Relaxed surfaces of SnNbO3F (Cc)

Miller indices refer to the conventional cell with roughly a = 12.7 Å, b = 5.0 Å, c = 5.7 Å, beta = 100.6°. A slab's termination, or an adsorbate's site, needn't be the most stable one. Unless it was free, the lattice is the bulk crystal's, which may come from another functional.

A (001) slab (4 F, 4 Nb, 12 O and 4 Sn atoms), relaxed in r2SCAN with the first 8 atoms held:
24
Lattice="4.9725 0 0 2.4862 6.3461 0 0 0 25.0724" pbc="T T F"
O 0.433 0.413 11.344
Nb 3.705 4.947 11.484
F 4.517 3.235 12.151
Sn 1.231 1.655 12.922
O 2.365 4.707 13.074
O 4.777 5.94 13.103
O 4.54 1.01 14.11
Nb 6.24 5.544 14.25
Sn 3.132 5.675 6.778
O 2.151 3.846 7.267
O 4.618 4.836 7.873
O 7.002 6.151 8.555
Nb 6.145 4.327 8.727
F 5.544 2.538 9.359
Sn 3.791 1.054 10.057
O 2.652 4.123 10.271
O 5.226 5.338 10.466
F 5.38 3.873 14.979
Sn 3.674 2.377 15.568
O 2.619 0.285 15.867
O 2.504 5.244 15.938
Nb 1.072 0.04 16.858
O 5.172 1.624 16.909
F 3.95 5.732 18.571

A (201) slab (6 F, 6 Nb, 18 O and 6 Sn atoms), relaxed in r2SCAN with the first 15 atoms held:
36
Lattice="4.9725 0 0 2.4862 9.3516 0 0 0 28.2395" pbc="T T F"
Nb 3.754 4.836 11.791
O 2.681 6.594 12.509
O 5.405 8.332 12.483
Sn 3.717 0.914 13.021
O 5.094 5.583 13.215
F 2.942 3.849 13.342
Nb 6.191 6.953 13.668
O 2.053 1.097 14.36
O 7.264 8.711 14.386
Sn 1.256 3.032 14.898
O 4.851 7.701 15.092
F 2.03 5.967 15.219
Nb 3.754 9.071 15.545
O 2.919 3.215 16.237
O 5.168 1.477 16.263
Sn 4.319 2.818 7.448
O 5.421 4.221 8.627
O 2.822 2.744 8.803
O 5.299 1.578 8.861
Sn 6.182 6.021 9.342
Nb 1.302 2.786 9.818
O 2.195 4.649 10.65
O 4.516 6.249 10.608
O 4.767 3.483 11.161
F 1.92 1.71 11.326
Sn 3.672 8.116 11.326
O 2.632 0.413 16.913
Sn 3.696 5.187 16.876
F 2.911 8.151 16.983
Nb 3.705 1.749 17.466
O 4.73 3.645 18.13
O 2.188 5.201 18.358
F 4.651 1.071 18.948
O 2.363 2.409 18.904
Nb 1.305 3.836 19.157
F 5.914 4.194 20.954

A (100) slab (4 F, 4 Nb, 12 O and 4 Sn atoms), relaxed in r2SCAN with the first 8 atoms held:
24
Lattice="4.9725 0 0 0 5.6593 0 0 0 27.1865" pbc="T T F"
Nb 1.268 1.892 11.779
Nb 3.705 4.722 11.779
O 2.365 0.566 12.349
O 2.608 3.396 12.349
F 0.456 2.182 13.593
F 4.517 5.012 13.593
Sn 3.742 2.603 15.3
Sn 1.231 5.433 15.3
F 1.936 0.342 7.762
Sn 3.486 1.034 8.891
Sn 1.17 3.962 9.154
O 2.031 2.136 9.99
O 2.905 4.922 9.998
O 0.218 3.71 11.126
O 4.802 0.827 11.222
O 4.593 0.819 16.217
O 0.491 3.576 16.153
O 2.785 2.371 17.425
O 2.438 5.104 17.453
Nb 1.238 3.389 17.875
Nb 3.856 0.548 18.111
O 0.269 2.062 18.608
O 0.054 4.878 18.617
F 3.016 0.937 19.746

A (101) slab (10 F, 10 Nb, 30 O and 10 Sn atoms), relaxed in r2SCAN with the first 36 atoms held:
60
Lattice="4.9725 0 0 0 14.9473 0 0 0 29.9192" pbc="T T F"
Nb 3.754 2.685 11.882
Nb 3.705 10.159 11.882
Sn 3.742 6.054 12.087
Sn 3.717 13.528 12.087
O 2.681 4.207 13.018
O 4.777 11.68 13.018
F 2.942 1.341 13.135
F 4.517 8.814 13.135
O 0.122 3.051 13.448
O 0.433 5.895 13.43
O 2.365 10.524 13.448
O 2.053 13.369 13.43
Nb 1.218 4.263 14.23
Nb 1.268 11.737 14.23
Sn 1.256 0.159 14.436
Sn 1.231 7.632 14.436
O 2.291 5.785 15.366
O 0.195 13.259 15.366
F 2.03 2.919 15.483
F 0.456 10.393 15.483
O 2.919 -0.001 15.778
O 4.851 4.629 15.796
O 4.54 7.473 15.778
O 2.608 12.103 15.796
Nb 3.754 5.841 16.579
Nb 3.705 13.315 16.579
Sn 3.717 1.737 16.785
Sn 3.742 9.211 16.785
O 2.681 7.363 17.715
O 4.777 14.837 17.715
F 2.942 4.497 17.832
F 4.517 11.971 17.832
O 2.053 1.578 18.127
O 0.122 6.207 18.145
O 0.433 9.051 18.127
O 2.365 13.681 18.145
Sn 4.317 1.67 7.196
O 0.323 0.15 8.298
O 2.824 1.297 8.511
O 0.45 2.774 8.665
Nb 1.303 1.098 9.5
Sn 1.776 10.711 9.599
Sn 1.22 4.365 9.743
O 2.204 2.754 10.729
O 2.669 9.139 10.769
O 0.194 10.264 10.766
F 1.905 14.691 10.756
O 4.773 1.509 10.971
O 4.533 4.33 11.055
O 2.877 11.811 11.095
Nb 1.325 0.058 18.757
Nb 1.246 7.326 18.968
Sn 1.238 10.759 19.149
O 2.286 9.021 20.041
F 2.187 6.309 20.246
F 1.031 0.02 20.609
O 4.9 7.664 20.558
O 4.708 10.508 20.641
Nb 3.827 8.99 21.1
F 3.445 8.945 22.932
